Relaxed structures from a DFT study of Al at the Σ3 (112)[1-10] symmetric tilt grain boundary in fcc Ir

They can include metastable forms and reference structures, such as a clean host or a free molecule. Learned potentials proposed many of the starting structures, and made any amorphous part.

A periodic cell (AlIr127), relaxed in r2SCAN with the first 16 atoms held:
128
Lattice="5.4376 6.6597 0 -5.4376 6.6597 0 0 0 25.5687" pbc="T T T"
Ir -0.68 1.606 0.54
Ir -3.399 8.266 0.54
Ir -0.68 8.266 0.54
Ir 2.039 8.266 0.54
Ir -4.758 6.097 1.374
Ir -2.039 6.097 1.374
Ir 0.68 6.098 1.374
Ir 3.399 6.097 1.374
Ir -2.039 2.767 24.195
Ir 0.68 2.768 24.195
Ir -2.039 9.427 24.195
Ir 0.68 9.427 24.195
Ir -3.399 4.936 25.029
Ir -0.68 4.936 25.029
Ir 2.039 4.936 25.029
Ir -0.68 11.596 25.029
Ir -0.678 3.861 2.023
Ir 2.04 3.86 2.006
Ir -0.682 10.519 2.007
Ir 2.035 10.521 2.024
Ir 0.681 1.659 2.84
Ir -2.037 8.326 2.846
Ir 0.681 8.318 2.841
Ir 3.4 8.322 2.846
Ir -3.402 6.099 3.697
Ir -0.679 6.099 3.697
Ir 2.038 6.092 3.704
Ir 4.756 6.093 3.704
Ir -2.041 3.884 4.402
Ir 0.672 3.877 4.384
Ir -2.04 10.538 4.402
Ir 0.685 10.537 4.385
Ir -0.679 1.665 5.221
Ir -3.397 8.328 5.218
Ir -0.686 8.328 5.218
Ir 2.035 8.325 5.222
Ir -4.759 6.116 6.042
Ir -2.041 6.101 6.029
Ir 0.677 6.115 6.042
Ir 3.396 6.098 6.048
Ir -0.68 3.878 6.748
Ir 2.035 10.537 6.748
Ir 2.033 3.875 6.762
Ir -0.679 10.534 6.763
Ir 0.688 1.68 7.564
Ir -2.042 8.336 7.577
Ir 0.666 8.339 7.564
Ir 3.396 8.317 7.572
Ir -3.404 6.114 8.388
Ir -0.679 6.115 8.389
Ir 2.043 6.101 8.401
Ir 4.749 6.101 8.402
Ir -2.041 3.894 9.089
Ir 0.657 3.898 9.088
Al -2.041 10.557 9.09
Ir 0.699 10.559 9.088
Ir -0.685 1.665 9.945
Ir -3.403 8.325 9.935
Ir -0.686 8.324 9.936
Ir 2.034 8.325 9.946
Ir -4.771 6.123 10.771
Ir -2.042 6.13 10.764
Ir 0.686 6.122 10.771
Ir 3.396 6.146 10.783
Ir -0.679 3.887 11.415
Ir 2.048 3.896 11.388
Ir 2.031 10.547 11.416
Ir -0.696 10.556 11.387
Ir 0.676 1.726 12.24
Ir -2.042 8.391 12.231
Ir 0.678 8.385 12.24
Ir 3.395 8.394 12.246
Ir -2.044 5.062 13.319
Ir 0.675 5.062 13.317
Ir 3.394 5.059 13.312
Ir 0.675 11.721 13.318
Ir -3.404 7.223 14.151
Ir -0.681 7.224 14.151
Ir 2.039 7.227 14.157
Ir 4.752 7.227 14.157
Ir -2.042 2.804 14.788
Ir 0.678 2.804 14.79
Ir -2.042 9.461 14.786
Ir 0.675 9.463 14.791
Ir -3.404 5 15.62
Ir -0.683 5 15.619
Ir 2.035 4.999 15.619
Ir -0.684 11.658 15.619
Ir -4.76 7.229 16.477
Ir -2.041 7.226 16.477
Ir 0.677 7.228 16.477
Ir 3.396 7.228 16.478
Ir -0.683 2.785 17.177
Ir 2.037 2.784 17.175
Ir -0.683 9.444 17.175
Ir 2.037 9.445 17.177
Ir -2.04 4.996 17.997
Ir 0.678 4.996 17.996
Ir 3.397 4.997 17.996
Ir 0.678 11.656 17.996
Ir -3.401 7.208 18.817
Ir -0.682 7.208 18.817
Ir 2.037 7.208 18.816
Ir 4.755 7.209 18.817
Ir -2.041 2.785 19.53
Ir 0.679 2.785 19.53
Ir -2.041 9.444 19.529
Ir 0.677 9.444 19.53
Ir -3.401 4.997 20.349
Ir -0.681 4.997 20.35
Ir 2.038 4.997 20.35
Ir -0.682 11.656 20.35
Ir -4.76 7.209 21.17
Ir -2.041 7.208 21.17
Ir 0.678 7.208 21.171
Ir 3.397 7.208 21.17
Ir -0.681 2.765 21.869
Ir 2.038 2.764 21.869
Ir -0.681 9.424 21.869
Ir 2.038 9.425 21.869
Ir -2.039 4.993 22.726
Ir 0.681 4.994 22.725
Ir 3.399 4.992 22.726
Ir 0.681 11.653 22.726
Ir -3.4 7.191 23.557
Ir -0.68 7.191 23.557
Ir 2.039 7.191 23.558
Ir 4.757 7.191 23.557

A periodic cell (AlIr127), relaxed in r2SCAN with the first 16 atoms held:
128
Lattice="5.4376 6.6597 0 -5.4376 6.6597 0 0 0 25.5687" pbc="T T T"
Ir -0.68 1.606 0.54
Ir -3.399 8.266 0.54
Ir -0.68 8.266 0.54
Ir 2.039 8.266 0.54
Ir -4.758 6.097 1.374
Ir -2.039 6.097 1.374
Ir 0.68 6.098 1.374
Ir 3.399 6.097 1.374
Ir -2.039 2.767 24.195
Ir 0.68 2.768 24.195
Ir -2.039 9.427 24.195
Ir 0.68 9.427 24.195
Ir -3.399 4.936 25.029
Ir -0.68 4.936 25.029
Ir 2.039 4.936 25.029
Ir -0.68 11.596 25.029
Ir -0.679 3.859 2.01
Ir 2.04 3.858 2.011
Ir -0.681 10.519 2.011
Ir 2.038 10.519 2.011
Ir 0.682 1.659 2.843
Ir -2.038 8.32 2.842
Ir 0.682 8.319 2.843
Ir 3.4 8.321 2.843
Ir -3.399 6.09 3.698
Ir -0.681 6.091 3.698
Ir 2.04 6.092 3.698
Ir 4.755 6.092 3.698
Ir -2.04 3.872 4.394
Ir 0.679 3.875 4.393
Ir -2.04 10.531 4.392
Ir 0.679 10.534 4.394
Ir -0.677 1.659 5.224
Ir -3.398 8.32 5.215
Ir -0.683 8.321 5.215
Ir 2.033 8.319 5.224
Ir -4.761 6.104 6.032
Ir -2.041 6.107 6.036
Ir 0.68 6.103 6.032
Ir 3.397 6.105 6.04
Ir -0.68 3.872 6.743
Ir 2.036 10.532 6.743
Ir 2.039 3.869 6.754
Ir -0.683 10.528 6.753
Ir 0.673 1.654 7.562
Ir -2.041 8.319 7.569
Ir 0.681 8.314 7.562
Ir 3.396 8.324 7.564
Ir -3.395 6.104 8.389
Ir -0.688 6.105 8.388
Ir 2.033 6.106 8.393
Ir 4.76 6.106 8.392
Ir -2.041 3.876 9.079
Ir 0.68 3.884 9.086
Ir -2.041 10.54 9.102
Ir 0.676 10.544 9.085
Ir -0.683 1.667 9.941
Ir -3.412 8.305 9.948
Ir -0.677 8.306 9.949
Ir 2.033 8.326 9.941
Ir -2.042 6.105 10.734
Ir -4.75 6.135 10.774
Ir 0.667 6.135 10.773
Ir 3.396 6.118 10.772
Ir -0.678 3.89 11.412
Ir 2.045 3.881 11.413
Ir -0.692 10.54 11.412
Ir 2.03 10.55 11.412
Ir 0.653 1.727 12.241
Ir 0.7 8.387 12.24
Ir 3.395 8.38 12.245
Al -2.042 8.391 12.26
Ir 3.395 5.047 13.334
Ir -2.043 5.085 13.314
Ir 0.678 5.064 13.324
Ir 0.673 11.725 13.324
Ir -3.404 7.253 14.139
Ir -0.681 7.252 14.139
Ir 2.028 7.226 14.161
Ir 4.762 7.226 14.161
Ir -2.041 2.813 14.786
Ir 0.677 2.811 14.785
Ir 0.678 9.47 14.785
Ir -2.041 9.482 14.863
Ir -3.397 5.008 15.623
Ir -0.689 5.008 15.624
Ir 2.031 5.006 15.631
Ir -0.679 11.666 15.632
Ir -4.76 7.235 16.486
Ir -2.041 7.247 16.461
Ir 0.677 7.235 16.487
Ir 3.396 7.236 16.48
Ir -0.683 2.794 17.176
Ir 2.03 2.787 17.196
Ir -0.675 9.447 17.197
Ir 2.038 9.454 17.176
Ir -2.041 5.005 17.997
Ir 0.674 5.002 18.003
Ir 3.397 5.002 18.002
Ir 0.681 11.662 18.003
Ir -3.398 7.212 18.821
Ir -0.684 7.212 18.821
Ir 2.034 7.215 18.813
Ir 4.758 7.215 18.812
Ir -2.04 2.788 19.533
Ir 0.676 2.79 19.534
Ir -2.041 9.448 19.539
Ir 0.68 9.45 19.534
Ir -3.4 5 20.352
Ir -0.683 5 20.352
Ir 2.038 5.003 20.353
Ir -0.682 11.663 20.353
Ir -4.76 7.212 21.171
Ir -2.04 7.211 21.174
Ir 0.679 7.212 21.17
Ir 3.397 7.212 21.168
Ir -0.682 2.767 21.873
Ir 2.037 2.768 21.87
Ir -0.679 9.428 21.87
Ir 2.039 9.426 21.873
Ir -2.039 4.996 22.727
Ir 0.68 4.995 22.728
Ir 3.399 4.996 22.726
Ir 0.68 11.654 22.727
Ir -3.399 7.192 23.558
Ir -0.68 7.191 23.559
Ir 2.039 7.192 23.557
Ir 4.757 7.192 23.557

A periodic cell (AlIr127), relaxed in r2SCAN with the first 16 atoms held:
128
Lattice="5.4376 6.6597 0 -5.4376 6.6597 0 0 0 25.5687" pbc="T T T"
Ir -0.68 1.606 0.54
Ir -3.399 8.266 0.54
Ir -0.68 8.266 0.54
Ir 2.039 8.266 0.54
Ir -4.758 6.097 1.374
Ir -2.039 6.097 1.374
Ir 0.68 6.098 1.374
Ir 3.399 6.097 1.374
Ir -2.039 2.767 24.195
Ir 0.68 2.768 24.195
Ir -2.039 9.427 24.195
Ir 0.68 9.427 24.195
Ir -3.399 4.936 25.029
Ir -0.68 4.936 25.029
Ir 2.039 4.936 25.029
Ir -0.68 11.596 25.029
Ir -0.681 3.862 2.01
Ir 2.038 3.861 2.009
Ir -0.68 10.522 2.009
Ir 2.039 10.521 2.009
Ir 0.68 1.666 2.84
Ir -2.037 8.323 2.839
Ir 0.683 8.326 2.84
Ir 3.4 8.32 2.839
Ir -3.403 6.097 3.702
Ir -0.679 6.098 3.702
Ir 2.04 6.098 3.695
Ir 4.754 6.098 3.695
Ir -2.04 3.878 4.391
Ir 0.679 3.88 4.39
Ir -2.04 10.543 4.396
Ir 0.678 10.54 4.391
Ir -0.682 1.67 5.219
Ir -3.4 8.334 5.211
Ir -0.682 8.333 5.211
Ir 2.038 8.33 5.22
Ir -4.751 6.119 6.018
Ir -2.041 6.127 6.035
Ir 0.669 6.119 6.017
Ir 3.397 6.12 6.038
Ir -0.68 3.886 6.747
Ir 2.041 3.886 6.743
Ir -0.685 10.547 6.743
Ir 2.036 10.546 6.747
Ir 0.676 1.672 7.568
Ir -2.041 8.328 7.568
Ir 0.679 8.33 7.568
Ir 3.397 8.326 7.578
Ir -3.405 6.127 8.38
Ir -0.678 6.127 8.38
Ir 2.043 6.116 8.389
Ir 4.749 6.115 8.389
Ir -2.042 3.91 9.083
Ir 0.687 3.916 9.081
Ir -2.041 10.568 9.079
Ir 0.668 10.576 9.081
Ir -0.679 1.676 9.943
Ir -3.406 8.341 9.941
Ir -0.683 8.342 9.94
Ir 2.028 8.335 9.943
Ir -4.755 6.132 10.754
Ir -2.042 6.145 10.783
Ir 0.67 6.133 10.756
Al 3.395 6.192 10.844
Ir -0.681 3.904 11.4
Ir 2.03 3.916 11.399
Ir -0.679 10.575 11.4
Ir 2.033 10.563 11.4
Ir 0.668 1.737 12.244
Ir -2.043 8.408 12.237
Ir 0.683 8.398 12.244
Ir 3.394 8.412 12.26
Ir -2.043 5.041 13.324
Ir 0.68 5.042 13.326
Ir 3.394 5.013 13.343
Ir 0.67 11.702 13.326
Ir -3.401 7.214 14.15
Ir -0.685 7.213 14.149
Ir 2.033 7.208 14.149
Ir 4.756 7.207 14.149
Ir -2.042 2.788 14.806
Ir 0.675 2.785 14.796
Ir -2.042 9.434 14.818
Ir 0.678 9.445 14.796
Ir -3.403 4.988 15.625
Ir -0.684 4.988 15.625
Ir 2.034 4.989 15.634
Ir -0.684 11.649 15.635
Ir -4.76 7.217 16.48
Ir -2.041 7.219 16.476
Ir 0.677 7.217 16.479
Ir 3.396 7.219 16.474
Ir -0.682 2.775 17.184
Ir 2.035 2.774 17.187
Ir -0.681 9.434 17.187
Ir 2.036 9.435 17.184
Ir -2.041 4.989 18.001
Ir 0.676 4.987 18.004
Ir 3.397 4.987 18.003
Ir 0.679 11.647 18.004
Ir -3.401 7.2 18.818
Ir -0.682 7.2 18.818
Ir 2.035 7.2 18.817
Ir 4.756 7.2 18.817
Ir -2.04 2.777 19.535
Ir 0.676 2.778 19.536
Ir -2.041 9.437 19.536
Ir 0.68 9.437 19.536
Ir -3.401 4.991 20.353
Ir -0.682 4.992 20.353
Ir 2.037 4.992 20.353
Ir -0.682 11.652 20.354
Ir -4.759 7.205 21.172
Ir -2.04 7.205 21.172
Ir 0.678 7.205 21.172
Ir 3.397 7.204 21.172
Ir -0.682 2.76 21.872
Ir 2.037 2.761 21.872
Ir -0.681 9.42 21.872
Ir 2.038 9.42 21.872
Ir -2.039 4.991 22.727
Ir 0.679 4.99 22.727
Ir 3.399 4.992 22.727
Ir 0.681 11.65 22.728
Ir -3.4 7.19 23.559
Ir -0.681 7.19 23.559
Ir 2.038 7.189 23.558
Ir 4.757 7.19 23.559

A periodic cell (AlIr127), relaxed in r2SCAN with the first 16 atoms held:
128
Lattice="5.4376 6.6597 0 -5.4376 6.6597 0 0 0 25.5687" pbc="T T T"
Ir -0.68 1.606 0.54
Ir -3.399 8.266 0.54
Ir -0.68 8.266 0.54
Ir 2.039 8.266 0.54
Ir -4.758 6.097 1.374
Ir -2.039 6.097 1.374
Ir 0.68 6.098 1.374
Ir 3.399 6.097 1.374
Ir -2.039 2.767 24.195
Ir 0.68 2.768 24.195
Ir -2.039 9.427 24.195
Ir 0.68 9.427 24.195
Ir -3.399 4.936 25.029
Ir -0.68 4.936 25.029
Ir 2.039 4.936 25.029
Ir -0.68 11.596 25.029
Ir -0.68 3.86 2.02
Ir 2.039 3.86 2.015
Ir -0.68 10.52 2.01
Ir 2.038 10.52 2.015
Ir 0.681 1.662 2.843
Ir -2.037 8.322 2.843
Ir 0.681 8.322 2.842
Ir 3.4 8.322 2.843
Ir -3.402 6.095 3.699
Ir -0.681 6.092 3.697
Ir 2.039 6.095 3.699
Ir 4.757 6.089 3.7
Ir -2.045 3.877 4.405
Ir 0.683 3.877 4.406
Ir -2.039 10.534 4.396
Ir 0.676 10.534 4.397
Ir -0.682 1.665 5.22
Ir -3.401 8.321 5.217
Ir -0.682 8.326 5.226
Ir 2.037 8.321 5.217
Ir -4.761 6.108 6.041
Ir -2.043 6.113 6.033
Ir 0.68 6.113 6.033
Ir 3.397 6.108 6.041
Ir 2.032 3.878 6.743
Ir 2.041 10.537 6.742
Ir -0.682 3.885 6.759
Ir -0.681 10.539 6.767
Ir 0.679 1.663 7.568
Ir -2.039 8.327 7.569
Ir 0.674 8.328 7.568
Ir 3.393 8.323 7.568
Ir -3.404 6.11 8.398
Ir -0.682 6.097 8.385
Ir 2.038 6.11 8.399
Ir 4.755 6.095 8.407
Ir -2.045 3.893 9.085
Ir 0.68 3.894 9.084
Ir -2.041 10.549 9.129
Ir 0.676 10.55 9.128
Ir -0.685 1.659 9.947
Ir -3.394 8.333 9.941
Ir -0.685 8.319 9.923
Ir 2.024 8.332 9.942
Ir -4.766 6.129 10.766
Ir -2.041 6.133 10.777
Ir 0.675 6.133 10.776
Ir 3.4 6.129 10.766
Ir -0.683 3.896 11.416
Ir 1.995 3.879 11.414
Al -0.684 10.523 11.44
Ir 2.075 10.538 11.415
Ir 0.674 1.722 12.249
Ir -2.055 8.405 12.225
Ir 0.688 8.403 12.224
Ir 3.397 8.381 12.249
Ir -2.056 5.064 13.324
Ir 0.686 5.064 13.324
Ir 3.407 5.053 13.305
Ir 0.662 11.712 13.306
Ir -0.683 7.234 14.132
Ir 4.754 7.206 14.148
Ir -3.393 7.229 14.156
Ir 2.026 7.229 14.156
Ir -2.041 2.805 14.791
Ir 0.675 2.805 14.79
Ir -2.043 9.453 14.793
Ir 0.677 9.454 14.794
Ir -3.4 4.998 15.623
Ir -0.684 5.001 15.618
Ir 2.032 4.998 15.623
Ir -0.684 11.651 15.606
Ir -4.758 7.225 16.472
Ir -2.04 7.23 16.479
Ir 0.675 7.23 16.479
Ir 3.393 7.225 16.472
Ir -0.683 2.782 17.173
Ir 2.037 2.782 17.177
Ir -0.683 9.446 17.175
Ir 2.036 9.442 17.177
Ir -2.044 4.995 17.99
Ir 0.681 4.995 17.99
Ir 3.398 4.994 17.996
Ir 0.676 11.654 17.996
Ir -3.402 7.207 18.815
Ir -0.682 7.206 18.818
Ir 2.037 7.207 18.815
Ir 4.755 7.207 18.811
Ir -2.04 2.784 19.53
Ir 0.677 2.783 19.53
Ir -2.041 9.443 19.531
Ir 0.678 9.443 19.531
Ir -3.4 4.996 20.349
Ir -0.682 4.996 20.345
Ir 2.036 4.996 20.349
Ir -0.682 11.656 20.348
Ir -4.759 7.207 21.168
Ir -2.041 7.207 21.169
Ir 0.678 7.207 21.169
Ir 3.396 7.207 21.168
Ir -0.681 2.764 21.869
Ir 2.037 2.764 21.869
Ir -0.682 9.423 21.869
Ir 2.037 9.423 21.869
Ir -2.04 4.992 22.726
Ir 0.681 4.993 22.725
Ir 3.4 4.993 22.725
Ir 0.68 11.653 22.725
Ir -3.4 7.191 23.556
Ir -0.681 7.19 23.557
Ir 2.039 7.191 23.557
Ir 4.757 7.19 23.557

A periodic cell (AlIr127), relaxed in r2SCAN with the first 16 atoms held:
128
Lattice="5.4376 6.6597 0 -5.4376 6.6597 0 0 0 25.5687" pbc="T T T"
Ir -0.68 1.606 0.54
Ir -3.399 8.266 0.54
Ir -0.68 8.266 0.54
Ir 2.039 8.266 0.54
Ir -4.758 6.097 1.374
Ir -2.039 6.097 1.374
Ir 0.68 6.098 1.374
Ir 3.399 6.097 1.374
Ir -2.039 2.767 24.195
Ir 0.68 2.768 24.195
Ir -2.039 9.427 24.195
Ir 0.68 9.427 24.195
Ir -3.399 4.936 25.029
Ir -0.68 4.936 25.029
Ir 2.039 4.936 25.029
Ir -0.68 11.596 25.029
Ir -0.68 3.861 2.009
Ir 2.038 3.861 2.008
Ir -0.68 10.518 2.005
Ir 2.038 10.521 2.008
Ir 0.685 1.662 2.845
Ir -2.036 8.322 2.84
Ir 0.68 8.323 2.84
Ir 3.398 8.322 2.844
Ir -3.4 6.093 3.698
Ir -0.681 6.098 3.702
Ir 2.037 6.094 3.698
Ir 4.756 6.098 3.701
Ir -2.039 3.881 4.39
Ir 0.677 3.881 4.39
Ir -2.04 10.537 4.396
Ir 0.678 10.538 4.396
Ir -0.682 1.673 5.22
Ir -3.404 8.328 5.205
Ir -0.682 8.327 5.22
Ir 2.041 8.328 5.205
Ir -4.756 6.114 6.038
Ir -2.037 6.117 6.035
Ir 0.675 6.117 6.034
Ir 3.393 6.115 6.039
Ir -0.682 3.869 6.749
Ir 2.035 3.881 6.748
Ir 2.039 10.541 6.748
Ir -0.682 10.533 6.759
Ir 0.68 1.667 7.564
Ir -2.044 8.323 7.581
Ir 0.68 8.324 7.581
Ir 3.393 8.327 7.565
Ir -3.385 6.127 8.387
Ir -0.683 6.136 8.422
Ir 2.021 6.127 8.388
Ir 4.756 6.114 8.4
Ir -2.043 3.901 9.084
Ir 0.678 3.901 9.084
Ir -2.041 10.551 9.085
Ir 0.675 10.55 9.086
Ir -0.685 1.67 9.945
Ir -3.407 8.326 9.942
Al -0.683 8.322 9.926
Ir 2.036 8.326 9.942
Ir -4.76 6.134 10.776
Ir -2.053 6.127 10.766
Ir 0.687 6.127 10.765
Ir 3.395 6.133 10.776
Ir -0.683 3.895 11.399
Ir 2.052 3.883 11.41
Ir -0.683 10.54 11.393
Ir 2.019 10.543 11.409
Ir 0.68 1.725 12.245
Ir -2.047 8.4 12.226
Ir 0.681 8.399 12.227
Ir 3.391 8.385 12.244
Ir 3.398 5.049 13.326
Ir -2.041 5.054 13.318
Ir 0.673 5.054 13.318
Ir 0.671 11.708 13.326
Ir -0.683 7.23 14.134
Ir -3.397 7.221 14.153
Ir 2.031 7.221 14.153
Ir 4.754 7.216 14.152
Ir -2.044 2.798 14.791
Ir 0.678 2.798 14.791
Ir -2.041 9.461 14.802
Ir 0.676 9.46 14.803
Ir -3.401 4.997 15.622
Ir -0.685 5 15.619
Ir 2.032 4.997 15.622
Ir -0.684 11.658 15.626
Ir -4.759 7.227 16.475
Ir -2.041 7.228 16.474
Ir 0.677 7.228 16.474
Ir 3.395 7.226 16.475
Ir -0.682 2.782 17.177
Ir 2.035 2.784 17.178
Ir -0.683 9.441 17.183
Ir 2.038 9.443 17.178
Ir -2.041 4.996 17.997
Ir 0.678 4.995 17.997
Ir 3.396 4.995 17.999
Ir 0.679 11.655 17.999
Ir -3.401 7.208 18.815
Ir -0.682 7.206 18.817
Ir 2.037 7.208 18.816
Ir 4.755 7.208 18.816
Ir -2.04 2.784 19.531
Ir 0.677 2.784 19.531
Ir -2.04 9.443 19.531
Ir 0.677 9.443 19.531
Ir -0.682 4.996 20.35
Ir -3.4 4.996 20.351
Ir 2.037 4.996 20.351
Ir -0.682 11.656 20.351
Ir -4.759 7.208 21.169
Ir -2.041 7.208 21.171
Ir 0.679 7.208 21.171
Ir 3.396 7.208 21.169
Ir -0.681 2.764 21.871
Ir 2.036 2.764 21.871
Ir -0.681 9.424 21.87
Ir 2.039 9.425 21.87
Ir -2.039 4.993 22.726
Ir 0.681 4.994 22.726
Ir 3.4 4.994 22.726
Ir 0.68 11.653 22.726
Ir -3.399 7.191 23.557
Ir -0.68 7.191 23.559
Ir 2.038 7.19 23.558
Ir 4.757 7.191 23.558

A periodic cell (Ir128), relaxed in r2SCAN with the first 16 atoms held:
128
Lattice="5.4376 6.6597 0 -5.4376 6.6597 0 0 0 25.5687" pbc="T T T"
Ir -0.68 1.606 0.54
Ir -3.399 8.266 0.54
Ir -0.68 8.266 0.54
Ir 2.039 8.266 0.54
Ir -4.758 6.097 1.374
Ir -2.039 6.097 1.374
Ir 0.68 6.098 1.374
Ir 3.399 6.097 1.374
Ir -2.039 2.767 24.195
Ir 0.68 2.768 24.195
Ir -2.039 9.427 24.195
Ir 0.68 9.427 24.195
Ir -3.399 4.936 25.029
Ir -0.68 4.936 25.029
Ir 2.039 4.936 25.029
Ir -0.68 11.596 25.029
Ir -0.68 3.861 2.01
Ir 2.038 3.861 2.01
Ir -0.68 10.521 2.01
Ir 2.039 10.521 2.01
Ir 0.682 1.663 2.841
Ir -2.037 8.323 2.841
Ir 0.682 8.323 2.841
Ir 3.401 8.323 2.841
Ir -3.4 6.096 3.699
Ir -0.681 6.096 3.699
Ir 2.038 6.096 3.699
Ir 4.756 6.096 3.699
Ir -2.04 3.879 4.394
Ir 0.678 3.879 4.394
Ir -2.04 10.538 4.394
Ir 0.678 10.538 4.394
Ir -0.681 1.668 5.217
Ir -3.4 8.328 5.217
Ir -0.681 8.328 5.216
Ir 2.038 8.328 5.216
Ir -4.76 6.115 6.035
Ir -2.041 6.115 6.035
Ir 0.678 6.115 6.035
Ir 3.397 6.115 6.035
Ir -0.682 3.88 6.749
Ir 2.037 3.88 6.749
Ir -0.682 10.54 6.748
Ir 2.037 10.54 6.749
Ir 0.677 1.667 7.567
Ir -2.042 8.327 7.567
Ir 0.677 8.327 7.567
Ir 3.396 8.327 7.567
Ir -3.401 6.116 8.39
Ir -0.682 6.116 8.39
Ir 2.037 6.116 8.39
Ir 4.755 6.116 8.39
Ir -2.041 3.899 9.085
Ir 0.677 3.899 9.085
Ir -2.041 10.558 9.085
Ir 0.677 10.558 9.085
Ir -0.686 1.671 9.943
Ir -3.405 8.331 9.943
Ir -0.686 8.331 9.943
Ir 2.033 8.331 9.943
Ir -4.761 6.133 10.774
Ir -2.042 6.133 10.774
Ir 0.676 6.133 10.774
Ir 3.395 6.133 10.774
Ir -0.684 3.896 11.409
Ir 2.035 3.896 11.409
Ir -0.684 10.556 11.409
Ir 2.035 10.556 11.409
Ir 0.676 1.729 12.243
Ir -2.043 8.389 12.243
Ir 0.676 8.389 12.243
Ir 3.395 8.389 12.243
Ir -2.044 5.055 13.325
Ir 0.675 5.055 13.325
Ir 3.394 5.055 13.325
Ir 0.675 11.715 13.325
Ir -3.402 7.224 14.156
Ir -0.683 7.224 14.156
Ir 2.035 7.224 14.156
Ir 4.754 7.224 14.156
Ir -2.042 2.8 14.794
Ir 0.676 2.8 14.794
Ir -2.042 9.46 14.794
Ir 0.677 9.46 14.794
Ir -3.403 4.998 15.626
Ir -0.684 4.998 15.626
Ir 2.034 4.998 15.626
Ir -0.684 11.658 15.626
Ir -4.76 7.227 16.481
Ir -2.042 7.227 16.481
Ir 0.677 7.227 16.481
Ir 3.396 7.227 16.481
Ir -0.682 2.783 17.18
Ir 2.037 2.784 17.18
Ir -0.682 9.443 17.18
Ir 2.037 9.443 17.18
Ir -2.041 4.995 18
Ir 0.678 4.995 18
Ir 3.397 4.995 18
Ir 0.678 11.655 18
Ir -3.401 7.207 18.82
Ir -0.682 7.207 18.82
Ir 2.037 7.207 18.819
Ir 4.756 7.207 18.819
Ir -2.041 2.784 19.533
Ir 0.678 2.784 19.533
Ir -2.041 9.444 19.533
Ir 0.678 9.444 19.533
Ir -3.401 4.996 20.353
Ir -0.682 4.996 20.353
Ir 2.037 4.996 20.353
Ir -0.682 11.656 20.353
Ir -4.759 7.208 21.172
Ir -2.041 7.208 21.172
Ir 0.678 7.208 21.172
Ir 3.397 7.208 21.172
Ir -0.681 2.764 21.871
Ir 2.038 2.764 21.871
Ir -0.681 9.424 21.871
Ir 2.038 9.424 21.871
Ir -2.039 4.993 22.727
Ir 0.68 4.993 22.727
Ir 3.399 4.993 22.727
Ir 0.68 11.653 22.727
Ir -3.399 7.191 23.559
Ir -0.68 7.191 23.559
Ir 2.038 7.191 23.559
Ir 4.757 7.191 23.559
